Relaxed point defects in BiScO4 (P2/c)

Each is one defect in a periodic cell, named by the atoms that it adds and removes. Nearby atoms may have rearranged, and its site needn't be the most stable one. Unless it was free, the lattice is the bulk crystal's, which may come from another functional.

One interstitial Bi atom (Bi17O64Sc16, charge +4, atomic moments summing to 0.9 μB), loosely relaxed in r2SCAN:
97
Lattice="9.8075 -5.8033 0.0175 -9.8075 -5.8033 -0.0175 0.2605 -5.8033 -10.6436" pbc="T T T"
O 3.856 -14.978 -10.366
O -0.88 -6.355 -10.282
O -1.029 -15.038 -10.211
O -0.913 -12.158 -10.209
O -5.821 -12.143 -10.225
O -1.113 -9.264 -10.238
O 3.882 -9.18 -10.247
O 3.958 -12.08 -10.123
Bi -4.665 -10.454 -9.421
Sc -2.208 -7.703 -9.351
Bi 0.228 -16.373 -9.319
Sc -2.18 -13.536 -9.289
Sc 2.644 -13.534 -9.35
Bi 0.234 -10.521 -9.323
Sc 2.673 -7.699 -9.285
Bi 5.132 -10.453 -9.216
O -3.499 -12.087 -8.513
O 1.492 -15.038 -8.435
O 1.378 -12.156 -8.433
O 6.28 -12.15 -8.418
O 1.58 -9.265 -8.405
O -3.411 -9.187 -8.389
O 1.336 -6.357 -8.362
O 6.421 -9.178 -8.251
O -5.881 -10.976 -7.715
O -6.078 -8.187 -7.654
O -0.899 -10.975 -7.613
O -1.179 -8.106 -7.595
O -0.929 -5.144 -7.553
O -1.219 -13.889 -7.488
O 3.999 -11.017 -7.529
O 3.803 -8.137 -7.544
Bi 5.114 -6.716 -6.868
Bi -4.689 -6.961 -6.795
Bi 0.227 -12.625 -6.748
Sc -7.267 -9.714 -6.723
Sc -2.277 -9.702 -6.68
Sc 2.612 -9.713 -6.692
Bi 0.115 -6.817 -6.679
Sc 7.539 -9.698 -6.577
O 1.379 -14.001 -5.764
O -3.679 -11.04 -5.796
O 1.404 -8.196 -5.806
O 6.187 -11.131 -5.709
O 1.361 -11.048 -5.718
O -3.464 -8.209 -5.687
O 6.353 -8.032 -5.594
O 1.348 -5.37 -5.592
O -0.984 -12.085 -5.092
O -5.956 -6.64 -5.076
O -6.29 -9.335 -4.998
O -1.158 -9.28 -4.964
O 3.891 -6.64 -4.944
O -1.005 -6.401 -4.912
O 3.761 -9.524 -4.804
O 8.599 -9.232 -4.841
Sc 2.105 -7.572 -4.067
Bi 0.135 -10.577 -4.043
Bi -4.807 -10.372 -4.003
Bi 5.013 -8.109 -3.989
Sc -7.352 -7.821 -4.034
Sc -2.256 -7.815 -3.978
Bi -4.809 -5.32 -4.004
Bi 0.063 -4.774 -3.954
Sc 7.923 -7.539 -3.895
O 6.242 -9.537 -3.167
O 1.181 -12.228 -3.1
O 1.413 -9.253 -3.125
O -3.314 -9.338 -3.019
O 6.124 -6.641 -3.024
O 1.37 -3.493 -3.031
O -3.657 -6.642 -2.938
O 1.168 -6.308 -2.927
O -1.161 -11.196 -2.42
O 3.668 -8.043 -2.381
O -6.137 -8.219 -2.329
O -5.999 -5.34 -2.285
O -1.16 -5.253 -2.28
O -1.175 -8.207 -2.234
O 3.875 -5.249 -2.196
O -1.198 -2.402 -2.183
Sc 2.475 -9.703 -1.388
Sc -2.339 -9.721 -1.294
Bi -0.025 -6.827 -1.252
Sc -2.409 -3.918 -1.304
Sc 2.485 -3.9 -1.309
Bi 0.086 -1.018 -1.313
Bi -4.918 -6.967 -1.217
Bi 4.894 -6.722 -1.101
O 1.427 -8.084 -0.511
O -3.799 -5.219 -0.466
O 1.122 -10.947 -0.447
O -3.525 -8.191 -0.361
O 6.209 -8.143 -0.431
O 1.102 -5.175 -0.393
O 1.387 -2.302 -0.4
O 6.081 -5.173 -0.282

One interstitial Bi atom (Bi17O64Sc16, charge +2, atomic moments summing to 0.9 μB), loosely relaxed in r2SCAN:
97
Lattice="9.8075 -5.8033 0.0175 -9.8075 -5.8033 -0.0175 0.2605 -5.8033 -10.6436" pbc="T T T"
O 3.95 -12.158 -10.265
O -0.903 -12.122 -10.322
O 8.862 -12.103 -10.286
O -1.073 -15.027 -10.201
O 3.826 -15.049 -10.244
O -5.689 -12.235 -10.169
O -1.028 -9.169 -10.18
O 3.849 -9.216 -10.182
Sc -2.219 -13.432 -9.357
Bi 0.21 -16.349 -9.301
Sc 2.676 -13.534 -9.323
Bi -4.673 -10.556 -9.349
Bi 0.241 -10.558 -9.335
Bi 5.108 -10.562 -9.305
Sc -2.252 -7.638 -9.321
Sc 2.667 -7.643 -9.309
O -3.389 -9.236 -8.463
O 1.494 -9.212 -8.461
O 6.396 -9.182 -8.463
O 1.518 -15.043 -8.39
O 1.387 -12.165 -8.395
O 6.226 -12.154 -8.353
O 1.243 -6.399 -8.428
O -3.502 -12.106 -8.332
O -1.114 -13.886 -7.615
O -5.841 -10.978 -7.624
O -0.907 -11.027 -7.618
O 3.99 -10.953 -7.56
O -6.074 -8.073 -7.576
O -1.263 -8.115 -7.584
O 3.723 -8.068 -7.61
O -1 -5.168 -7.568
Sc -2.339 -9.758 -6.765
Sc 2.54 -9.638 -6.76
Sc 7.466 -9.515 -6.82
Bi 0.242 -12.652 -6.674
Sc -7.13 -9.647 -6.733
Bi 0.063 -6.835 -6.716
Bi 5.034 -6.822 -6.657
Bi -4.74 -6.806 -6.641
O 1.388 -5.334 -5.903
O -3.479 -8.189 -5.75
O 1.263 -8.152 -5.769
O 1.333 -11.052 -5.738
O -3.648 -11.028 -5.692
O 6.252 -10.938 -5.738
O 6.379 -8.085 -5.714
O -8.42 -8.257 -5.628
O 3.491 -8.981 -5.165
O -0.939 -12.282 -4.954
O -1.215 -9.469 -5.015
O -5.945 -6.367 -5.013
O -6.225 -9.337 -4.863
O 3.837 -6.368 -4.948
O -1.312 -3.609 -4.913
O -1.091 -6.567 -4.834
Sc 2.408 -7.652 -4.095
Bi 0.613 -4.477 -4.109
Bi -4.872 -10.634 -3.997
Bi 0.152 -10.631 -4.019
Sc -2.357 -8.172 -4.008
Sc 7.462 -7.588 -3.968
Bi -2.401 -5.188 -4.008
Bi 4.454 -10.251 -3.864
Sc -7.12 -7.633 -3.948
O 1.242 -12.18 -3.063
O 1.481 -9.322 -3.141
O 6.513 -9.349 -3.058
O -3.615 -6.612 -3.145
O -3.498 -9.476 -3.009
O 6.028 -6.481 -3.047
O 1.222 -6.33 -3.041
O 1.519 -3.185 -2.839
O 3.69 -8.251 -2.381
O -1.071 -11.017 -2.318
O -6.01 -8.187 -2.268
O -1.23 -8.185 -2.267
O 3.752 -5.251 -2.265
O -1.099 -5.104 -2.342
O -1.257 -2.264 -2.25
O -6.192 -5.382 -2.053
Bi 0.019 -6.798 -1.385
Sc -2.388 -9.746 -1.251
Sc 2.42 -9.658 -1.282
Bi 4.848 -6.853 -1.326
Bi -4.847 -6.824 -1.297
Bi 0.07 -0.995 -1.326
Sc 2.56 -3.844 -1.228
Sc -2.357 -3.726 -1.18
O -3.736 -5.167 -0.453
O 1.089 -5.139 -0.455
O 1.13 -10.975 -0.362
O -3.488 -8.1 -0.448
O 1.351 -8.058 -0.448
O 6.209 -8.094 -0.4
O 5.997 -5.226 -0.383
O 1.398 -2.251 -0.401

O in place of one Sc atom (Bi16O65Sc15, charge +1, atomic moments summing to 1.7 μB), loosely relaxed in r2SCAN:
96
Lattice="9.8075 -5.8033 0.0175 -9.8075 -5.8033 -0.0175 0.2605 -5.8033 -10.6436" pbc="T T T"
O -1.051 -15.036 -10.259
O -5.772 -12.205 -10.262
O 3.964 -12.089 -10.289
O -5.94 -9.308 -10.283
O -1.089 -9.235 -10.288
O -0.89 -6.418 -10.28
O -0.851 -12.2 -10.218
O 3.845 -9.216 -10.234
Bi 0.173 -16.422 -9.388
Bi 0.191 -10.505 -9.393
Sc -2.262 -13.521 -9.308
Bi 5.096 -10.594 -9.319
Bi -4.678 -10.533 -9.32
Sc -2.255 -7.721 -9.322
Sc 2.713 -7.712 -9.328
O 2.038 -13.66 -8.812
O -3.568 -12.178 -8.383
O 6.268 -12.177 -8.364
O 1.582 -9.369 -8.419
O -3.271 -9.323 -8.415
O 6.429 -9.285 -8.407
O 1.372 -6.306 -8.378
O 1.448 -14.856 -8.29
O 1.401 -12.547 -8.333
O -1.177 -13.906 -7.556
O -0.809 -11.055 -7.608
O -5.867 -11.014 -7.606
O 3.95 -11.008 -7.552
O -5.86 -8.29 -7.55
O -1.084 -8.124 -7.607
O 3.73 -8.121 -7.56
O -0.915 -5.148 -7.604
Sc -2.252 -9.669 -6.66
Sc 7.477 -9.669 -6.653
Bi -4.731 -6.829 -6.687
Bi 0.177 -6.802 -6.65
Bi 5.054 -6.817 -6.658
Sc -7.085 -9.664 -6.588
Sc 2.627 -9.675 -6.62
Bi 0.079 -12.697 -6.486
O -3.372 -8.109 -5.782
O -3.626 -10.996 -5.739
O 1.259 -11.045 -5.714
O 6.187 -11.017 -5.709
O -8.294 -8.131 -5.717
O 1.479 -8.112 -5.737
O 6.358 -8.119 -5.738
O 1.288 -5.169 -5.733
O -1.084 -12.144 -4.858
O -6.089 -9.279 -4.876
O -1.176 -9.256 -4.923
O 3.68 -9.286 -4.878
O 8.616 -9.214 -4.937
O -5.908 -6.409 -4.946
O 3.889 -6.391 -4.928
O -1.011 -6.346 -4.948
Bi -4.776 -10.603 -3.988
Bi 4.995 -10.608 -4.001
Bi 0.114 -10.531 -3.957
Sc -7.219 -7.717 -3.963
Sc -2.357 -7.716 -4.031
Sc 2.551 -7.722 -3.97
Sc 7.389 -7.736 -3.966
Bi 0.103 -4.714 -4.016
O 1.199 -12.205 -3.072
O -3.47 -9.28 -3.107
O 6.274 -9.284 -3.083
O -3.691 -6.406 -3.069
O 1.187 -6.365 -3.069
O 1.428 -9.267 -3.042
O 6.091 -6.415 -3.006
O 1.407 -3.451 -3.049
O -1.279 -8.108 -2.276
O -5.98 -5.226 -2.291
O 3.821 -5.175 -2.286
O -1.115 -5.146 -2.303
O -1.297 -2.318 -2.281
O -1.053 -10.984 -2.24
O -6.169 -8.113 -2.231
O 3.567 -8.078 -2.197
Sc -2.444 -9.673 -1.354
Bi -0.042 -6.746 -1.393
Sc -2.482 -3.834 -1.353
Bi 0.028 -1.052 -1.363
Sc 2.589 -9.691 -1.284
Bi -4.847 -6.817 -1.324
Bi 4.892 -6.794 -1.262
Sc 2.524 -3.872 -1.313
O 1.153 -11.003 -0.396
O 1.109 -8.291 -0.444
O -3.526 -8.112 -0.427
O 6.235 -8.11 -0.402
O -3.723 -5.221 -0.393
O 1.138 -5.231 -0.407
O 6.083 -5.18 -0.376
O 1.316 -2.334 -0.394

O in place of one Sc atom (Bi16O65Sc15, charge -1), loosely relaxed in r2SCAN:
96
Lattice="9.8075 -5.8033 0.0175 -9.8075 -5.8033 -0.0175 0.2605 -5.8033 -10.6436" pbc="T T T"
O 3.955 -11.946 -10.48
O -1.127 -15.117 -10.251
O -5.762 -12.228 -10.259
O -1.105 -9.286 -10.259
O -0.869 -6.44 -10.257
O -0.789 -12.255 -10.156
O -5.882 -9.273 -10.243
O 3.855 -9.191 -10.239
Bi -4.658 -10.574 -9.36
Bi 5.13 -10.576 -9.385
Bi 0.23 -10.543 -9.38
Bi 0.196 -16.403 -9.325
Sc -2.228 -13.57 -9.341
Sc -2.244 -7.744 -9.34
Sc 2.675 -7.706 -9.333
O 2.712 -13.054 -8.581
O 6.174 -12.263 -8.45
O -3.55 -12.201 -8.404
O -3.34 -9.304 -8.399
O 1.557 -9.318 -8.425
O 6.438 -9.307 -8.407
O 1.325 -6.427 -8.351
O 1.306 -15.156 -8.234
O 1.714 -12.142 -8.045
O -1.203 -13.926 -7.561
O -5.829 -10.966 -7.611
O -0.806 -11.047 -7.605
O 4.066 -10.89 -7.556
O -1.127 -8.18 -7.608
O 3.71 -8.1 -7.566
O -1.039 -5.289 -7.599
O 3.428 -13.704 -7.548
Sc -7.317 -9.783 -6.724
Sc -2.252 -9.704 -6.687
Sc 2.601 -9.706 -6.658
Bi 0.131 -6.854 -6.653
Bi 5.058 -6.828 -6.68
Bi -4.714 -6.749 -6.667
Bi 0.158 -12.729 -6.582
Sc 7.502 -9.687 -6.647
O -3.609 -11.022 -5.767
O -3.42 -8.126 -5.8
O 1.279 -11.044 -5.687
O 6.192 -11.005 -5.665
O -8.382 -8.232 -5.673
O 1.443 -8.163 -5.74
O 6.364 -8.126 -5.742
O 1.261 -5.267 -5.683
O -6.088 -9.253 -5.05
O 3.882 -6.405 -4.966
O -1.033 -12.205 -4.924
O -1.214 -9.3 -4.928
O 3.686 -9.287 -4.925
O -5.934 -6.392 -4.943
O -1.024 -6.417 -4.915
O -1.208 -3.498 -4.919
Bi -4.812 -10.57 -4.075
Bi 0.123 -10.572 -3.984
Bi 4.957 -10.578 -3.952
Sc -7.244 -7.782 -4.004
Sc -2.364 -7.748 -4.009
Sc 2.54 -7.747 -3.998
Sc 7.433 -7.744 -3.987
Bi 0.092 -4.795 -3.96
O 1.206 -12.247 -3.088
O -3.498 -9.295 -3.132
O 1.431 -9.292 -3.062
O 6.31 -9.296 -3.084
O -3.722 -6.415 -3.095
O 1.213 -6.411 -3.063
O 6.107 -6.404 -3.092
O 1.444 -3.525 -3.059
O 3.842 -5.174 -2.365
O -1.051 -11.007 -2.269
O -6.168 -8.146 -2.274
O -1.312 -8.105 -2.277
O 3.636 -8.112 -2.273
O -1.264 -2.33 -2.276
O -5.995 -5.193 -2.24
O -1.073 -5.232 -2.228
Sc -2.414 -9.667 -1.377
Bi 4.94 -6.804 -1.351
Sc -2.433 -3.865 -1.361
Bi 0.065 -6.884 -1.319
Bi -4.874 -6.831 -1.35
Sc 2.55 -3.93 -1.3
Bi 0.057 -1.037 -1.344
Sc 2.493 -9.561 -1.187
O 1.168 -11.05 -0.371
O 1.256 -8.182 -0.396
O -3.56 -8.131 -0.446
O 6.263 -8.116 -0.437
O -3.696 -5.254 -0.421
O 1.124 -5.182 -0.414
O 6.133 -5.208 -0.421
O 1.337 -2.359 -0.419

O in place of one Sc atom (Bi16O65Sc15, charge -3, atomic moments summing to 1.7 μB), loosely relaxed in r2SCAN:
96
Lattice="9.8075 -5.8033 0.0175 -9.8075 -5.8033 -0.0175 0.2605 -5.8033 -10.6436" pbc="T T T"
O 3.97 -12.035 -10.396
O -5.905 -9.296 -10.272
O -1.112 -9.158 -10.331
O -1.117 -15.094 -10.234
O -5.76 -12.221 -10.23
O -0.847 -12.203 -10.197
O 3.814 -9.23 -10.209
O -0.879 -6.374 -10.241
Bi 0.134 -10.439 -9.381
Bi 0.226 -16.345 -9.293
Sc -2.25 -13.555 -9.321
Bi 5.076 -10.611 -9.324
Bi -4.68 -10.536 -9.314
Sc -2.261 -7.677 -9.319
Sc 2.686 -7.711 -9.3
O 2.289 -12.988 -9.115
O 1.593 -12.168 -8.475
O -3.566 -12.185 -8.399
O 6.204 -12.213 -8.369
O -3.295 -9.294 -8.424
O 1.564 -9.316 -8.406
O 6.343 -9.301 -8.411
O 1.315 -6.423 -8.379
O 1.338 -15.098 -8.198
O -0.89 -10.959 -7.663
O -1.364 -14.026 -7.612
O -5.855 -11.04 -7.601
O -1.112 -8.13 -7.616
O -1.01 -5.262 -7.6
O 3.942 -11.007 -7.539
O -5.954 -8.227 -7.504
O 3.733 -8.122 -7.547
Sc -2.223 -9.684 -6.679
Sc 7.457 -9.716 -6.682
Sc -7.174 -9.631 -6.685
Bi -4.777 -6.864 -6.652
Bi 0.155 -6.816 -6.652
Bi 5.071 -6.839 -6.662
Bi 0.145 -12.849 -6.586
Sc 2.587 -9.691 -6.623
O -3.597 -11.021 -5.769
O -3.37 -8.115 -5.773
O 1.32 -10.994 -5.669
O 6.138 -11.042 -5.694
O 1.462 -8.118 -5.733
O 6.345 -8.149 -5.717
O 1.3 -5.25 -5.698
O -8.27 -8.306 -5.557
O -6.063 -9.31 -4.877
O -1.183 -9.278 -4.918
O 3.699 -9.275 -4.903
O 8.614 -9.277 -4.94
O -5.931 -6.428 -4.889
O -1.011 -6.386 -4.918
O 3.924 -6.431 -4.921
O -1.025 -12.192 -4.848
Bi -4.758 -10.605 -4.027
Bi 0.144 -10.584 -3.998
Bi 4.962 -10.605 -3.974
Sc -7.234 -7.783 -3.952
Sc -2.35 -7.745 -4.016
Sc 2.543 -7.739 -3.984
Sc 7.456 -7.739 -3.999
Bi 0.126 -4.756 -3.999
O -3.457 -9.302 -3.106
O 1.437 -9.281 -3.071
O 6.299 -9.298 -3.098
O -3.707 -6.409 -3.067
O 1.208 -6.388 -3.063
O 6.138 -6.411 -3.052
O 1.226 -12.227 -3.026
O 1.401 -3.501 -2.986
O -1.319 -8.075 -2.257
O 3.634 -8.094 -2.254
O -1.081 -5.179 -2.271
O 3.851 -5.176 -2.308
O -1.285 -2.292 -2.272
O -1.019 -10.957 -2.233
O -6.16 -8.139 -2.199
O -5.988 -5.179 -2.24
Sc -2.461 -3.841 -1.38
Sc -2.41 -9.656 -1.342
Bi -4.87 -6.799 -1.317
Bi 0.026 -6.816 -1.327
Bi 4.931 -6.792 -1.325
Sc 2.525 -3.902 -1.282
Bi 0.038 -1.01 -1.318
Sc 2.478 -9.566 -1.219
O 1.197 -8.189 -0.474
O -3.575 -8.126 -0.441
O 6.245 -8.098 -0.423
O -3.716 -5.206 -0.396
O 6.097 -5.192 -0.392
O 1.083 -5.141 -0.401
O 1.326 -2.324 -0.387
O 1.173 -11.021 -0.345

O in place of one Sc atom (Bi16O65Sc15, charge -5), loosely relaxed in r2SCAN:
96
Lattice="9.8075 -5.8033 0.0175 -9.8075 -5.8033 -0.0175 0.2605 -5.8033 -10.6436" pbc="T T T"
O 3.971 -15.021 -10.38
O -5.771 -12.166 -10.255
O -1.012 -9.209 -10.277
O -1.139 -15.095 -10.223
O -0.823 -12.236 -10.208
O 3.829 -9.159 -10.213
O -0.894 -6.347 -10.226
O 3.541 -11.792 -10.111
Bi 0.247 -10.496 -9.376
Bi 0.23 -16.307 -9.278
Sc -2.22 -13.513 -9.297
O 2.67 -12.618 -9.35
Bi -4.683 -10.499 -9.349
Sc -2.232 -7.708 -9.326
Sc 2.677 -7.667 -9.304
Bi 5.106 -10.486 -9.23
O 1.793 -11.856 -8.534
O 6.163 -12.236 -8.407
O -3.56 -12.149 -8.402
O -3.323 -9.284 -8.397
O 1.549 -9.185 -8.402
O 1.314 -6.37 -8.368
O 6.365 -9.203 -8.323
O 1.383 -15.028 -8.228
O -0.876 -10.942 -7.676
O -1.336 -14 -7.594
O -5.863 -11.018 -7.644
O -1.13 -8.129 -7.582
O 3.751 -8.095 -7.568
O -1.019 -5.233 -7.59
O -5.962 -8.214 -7.454
O 4.034 -10.936 -7.438
Bi 0.296 -12.844 -6.725
Sc -2.226 -9.722 -6.686
Sc 2.562 -9.69 -6.662
Sc -7.157 -9.629 -6.664
Bi 0.135 -6.81 -6.656
Bi 5.079 -6.817 -6.666
Sc 7.49 -9.666 -6.631
Bi -4.741 -6.864 -6.636
O -3.358 -8.126 -5.761
O 1.426 -8.143 -5.774
O -3.622 -11.02 -5.738
O 1.351 -11 -5.667
O 6.187 -11.044 -5.67
O 6.342 -8.131 -5.683
O 1.279 -5.243 -5.713
O -8.269 -8.332 -5.533
O 3.703 -9.303 -4.968
O 3.871 -6.436 -4.966
O -0.983 -12.263 -4.925
O -6.051 -9.337 -4.86
O -1.232 -9.33 -4.913
O -5.901 -6.448 -4.874
O -1.019 -6.423 -4.913
O -1.22 -3.51 -4.903
Bi 0.093 -10.667 -4.033
Bi 4.967 -10.586 -3.976
Sc -2.361 -7.788 -3.992
Sc 2.516 -7.789 -4.03
Sc 7.451 -7.707 -3.974
Bi 0.126 -4.781 -3.988
Bi -4.807 -10.667 -3.948
Sc -7.231 -7.797 -3.95
O -3.487 -9.329 -3.07
O 1.343 -9.341 -3.128
O 6.309 -9.312 -3.057
O 1.18 -6.451 -3.106
O -3.702 -6.426 -3.07
O 1.224 -12.243 -2.999
O 6.08 -6.458 -3.038
O 1.397 -3.508 -2.988
O 3.538 -8.317 -2.437
O -5.991 -5.239 -2.264
O -1.102 -5.246 -2.303
O 3.746 -5.198 -2.297
O -1.245 -2.332 -2.282
O -1.088 -11.021 -2.241
O -6.146 -8.145 -2.204
O -1.362 -8.129 -2.228
Sc -2.488 -9.722 -1.297
Sc 2.44 -9.627 -1.318
Bi 0.015 -6.869 -1.347
Bi -4.853 -6.816 -1.322
Sc -2.393 -3.864 -1.331
Sc 2.535 -3.898 -1.289
Bi 0.017 -1.018 -1.298
Bi 4.806 -7.036 -1.238
O 1.208 -8.244 -0.529
O 1.04 -5.131 -0.539
O -3.579 -8.126 -0.401
O -3.699 -5.232 -0.394
O -3.371 -2.396 -0.385
O 1.34 -2.3 -0.391
O 1.155 -11.029 -0.334
O 5.969 -5.134 -0.286

O in place of one Sc atom (Bi16O65Sc15, charge +2, atomic moments summing to 0.9 μB), loosely relaxed in r2SCAN:
96
Lattice="9.8075 -5.8033 0.0175 -9.8075 -5.8033 -0.0175 0.2605 -5.8033 -10.6436" pbc="T T T"
O 4.149 -14.94 -10.346
O 3.939 -12.033 -10.311
O -1.161 -9.239 -10.274
O -0.887 -6.45 -10.282
O -1.121 -15.084 -10.233
O -0.816 -12.222 -10.18
O -5.78 -12.144 -10.247
O 3.855 -9.18 -10.237
Bi 0.158 -16.433 -9.413
Bi 0.179 -10.484 -9.415
Sc -2.249 -13.548 -9.324
Bi -4.585 -10.594 -9.318
Bi 5.099 -10.571 -9.328
Sc -2.27 -7.714 -9.309
Sc 2.7 -7.7 -9.326
O 2.056 -13.667 -8.901
O 1.55 -14.903 -8.379
O 1.406 -12.605 -8.402
O -3.528 -12.201 -8.354
O 6.261 -12.171 -8.355
O -3.303 -9.301 -8.37
O 1.565 -9.348 -8.426
O 6.413 -9.282 -8.375
O 1.389 -6.263 -8.354
O -1.148 -13.929 -7.565
O -5.819 -10.962 -7.623
O -0.792 -11.038 -7.603
O 3.935 -11.038 -7.56
O -5.8 -8.318 -7.562
O -1.113 -8.111 -7.61
O 3.728 -8.099 -7.564
O -0.918 -5.147 -7.615
Bi 0.159 -6.791 -6.651
Sc -7.153 -9.758 -6.566
Sc -2.236 -9.671 -6.638
Sc 2.614 -9.668 -6.633
Sc 7.497 -9.66 -6.629
Bi -4.676 -6.756 -6.633
Bi 5.068 -6.829 -6.646
Bi 0.066 -12.691 -6.491
O 1.541 -13.924 -5.779
O -3.392 -8.112 -5.76
O 1.462 -8.111 -5.758
O 1.259 -11.057 -5.72
O -3.613 -11.005 -5.737
O 6.192 -10.971 -5.657
O 6.371 -8.114 -5.722
O 1.258 -5.181 -5.697
O -1.034 -6.351 -4.951
O 3.866 -6.346 -4.968
O -1.09 -12.149 -4.856
O -6.093 -9.272 -4.928
O -1.179 -9.25 -4.911
O 3.682 -9.263 -4.906
O 8.629 -9.213 -4.9
O -5.915 -6.397 -4.943
Bi -4.778 -10.581 -4.008
Bi 4.956 -10.575 -3.961
Bi 0.107 -10.54 -3.963
Sc -7.237 -7.733 -3.994
Sc -2.352 -7.703 -3.988
Sc 2.546 -7.689 -4.009
Bi 0.077 -4.754 -3.961
Sc 7.386 -7.737 -3.944
O 1.197 -12.207 -3.089
O -3.494 -9.267 -3.104
O 1.443 -9.262 -3.086
O 6.281 -9.285 -3.065
O -3.716 -6.387 -3.061
O 1.197 -6.383 -3.066
O 1.394 -3.448 -3.06
O 6.074 -6.407 -3.009
O -6.195 -8.105 -2.252
O -1.303 -8.111 -2.258
O 3.59 -8.074 -2.255
O 3.81 -5.155 -2.315
O -1.048 -10.993 -2.239
O -5.992 -5.187 -2.245
O -1.091 -5.222 -2.244
O -1.357 -2.309 -2.212
Sc -2.448 -9.672 -1.365
Sc -2.461 -3.911 -1.375
Bi 0.04 -1.057 -1.37
Sc 2.496 -9.598 -1.324
Bi 0.05 -6.859 -1.327
Bi -4.875 -6.828 -1.334
Bi 4.852 -6.766 -1.284
Sc 2.51 -3.87 -1.311
O 1.185 -11.035 -0.385
O 1.194 -8.277 -0.445
O -3.57 -8.135 -0.418
O -3.681 -5.281 -0.376
O 1.12 -5.183 -0.408
O 6.104 -5.233 -0.37
O -3.768 -2.436 -0.359
O 1.307 -2.339 -0.386

O in place of one Sc atom (Bi16O65Sc15, charge -2, atomic moments summing to 0.9 μB), loosely relaxed in r2SCAN:
96
Lattice="9.8075 -5.8033 0.0175 -9.8075 -5.8033 -0.0175 0.2605 -5.8033 -10.6436" pbc="T T T"
O 3.94 -11.913 -10.519
O -5.764 -12.215 -10.25
O -1.112 -9.289 -10.257
O -0.877 -6.447 -10.266
O -1.137 -15.122 -10.238
O -0.796 -12.251 -10.158
O -5.888 -9.259 -10.227
O 3.871 -9.175 -10.244
Bi -4.652 -10.562 -9.353
Bi 5.131 -10.577 -9.369
Bi 0.218 -10.539 -9.371
Bi 0.177 -16.423 -9.322
Sc -2.232 -13.568 -9.329
Sc -2.257 -7.734 -9.329
Sc 2.679 -7.712 -9.335
O 2.568 -13.07 -8.684
O 6.218 -12.207 -8.512
O -3.554 -12.193 -8.4
O -3.357 -9.281 -8.369
O 1.559 -9.319 -8.427
O 6.433 -9.281 -8.398
O 1.326 -6.433 -8.357
O 1.254 -15.163 -8.224
O 1.614 -12.147 -8.118
O 3.259 -13.711 -7.668
O -0.82 -11.051 -7.604
O -5.83 -10.954 -7.605
O 4.029 -10.891 -7.602
O -1.1 -8.19 -7.62
O 3.708 -8.085 -7.569
O -1.042 -5.301 -7.588
O -1.221 -13.926 -7.544
Sc -7.328 -9.761 -6.742
Sc -2.232 -9.687 -6.652
Sc 2.636 -9.724 -6.665
Bi -4.73 -6.869 -6.672
Bi 5.061 -6.83 -6.675
Bi 0.139 -12.736 -6.573
Sc 7.469 -9.719 -6.641
Bi 0.14 -6.858 -6.65
O -3.592 -11.037 -5.769
O 1.285 -11.057 -5.708
O 6.177 -11.019 -5.664
O -8.395 -8.231 -5.656
O -3.284 -8.188 -5.725
O 1.456 -8.163 -5.742
O 6.359 -8.131 -5.737
O 1.271 -5.261 -5.687
O -6.068 -9.233 -5.076
O 3.887 -6.391 -4.968
O -1.025 -12.216 -4.906
O -1.156 -9.311 -4.898
O 3.697 -9.268 -4.929
O -5.976 -6.361 -4.869
O -1.004 -6.413 -4.907
O -1.21 -3.505 -4.921
Bi -4.794 -10.553 -4.09
Bi 0.155 -10.59 -3.977
Bi 4.961 -10.596 -3.969
Sc -7.225 -7.774 -4.001
Sc 2.555 -7.75 -4.002
Sc 7.432 -7.756 -3.989
Sc -2.344 -7.742 -3.995
Bi 0.103 -4.787 -3.964
O 1.223 -12.25 -3.072
O -3.487 -9.298 -3.115
O 1.468 -9.306 -3.064
O 6.309 -9.301 -3.08
O -3.7 -6.415 -3.065
O 1.219 -6.413 -3.063
O 6.113 -6.404 -3.104
O 1.453 -3.53 -3.049
O 3.841 -5.166 -2.398
O -1.037 -11.012 -2.259
O -6.163 -8.144 -2.262
O -1.285 -8.122 -2.26
O 3.639 -8.099 -2.266
O -1.261 -2.335 -2.276
O -5.965 -5.165 -2.209
O -1.071 -5.231 -2.233
Sc -2.406 -9.664 -1.37
Bi 4.951 -6.787 -1.36
Sc -2.437 -3.866 -1.359
Bi 0.066 -6.873 -1.318
Bi -4.871 -6.82 -1.341
Sc 2.569 -3.945 -1.29
Bi 0.06 -1.048 -1.343
Sc 2.503 -9.559 -1.182
O 1.166 -11.052 -0.365
O 1.246 -8.193 -0.41
O -3.546 -8.115 -0.443
O 6.263 -8.11 -0.44
O -3.685 -5.246 -0.398
O 1.115 -5.171 -0.409
O 6.113 -5.179 -0.449
O 1.341 -2.364 -0.419
